Relaxed crystal structures

Co3Si2 (P-3m1), relaxed in r2SCAN:
{"group": "P-3m1", "cell": {"a": 3.734, "c": 4.656}, "sites": [["Co", "1a", 0, 0, 0], ["Co", "2d", "1/3", "2/3", 0.3295], ["Si", "2d", "1/3", "2/3", 0.8133]]}

CoSi4 (I4/mmm), relaxed in r2SCAN:
{"group": "I4/mmm", "cell": {"a": 3.72, "c": 10.063}, "sites": [["Co", "2a", 0, 0, 0], ["Si", "8g", 0, 0.5, 0.1331]]}

CoSi (Pm-3m), relaxed in r2SCAN:
{"group": "Pm-3m", "cell": {"a": 2.763}, "sites": [["Co", "1a", 0, 0, 0], ["Si", "1b", 0.5, 0.5, 0.5]]}
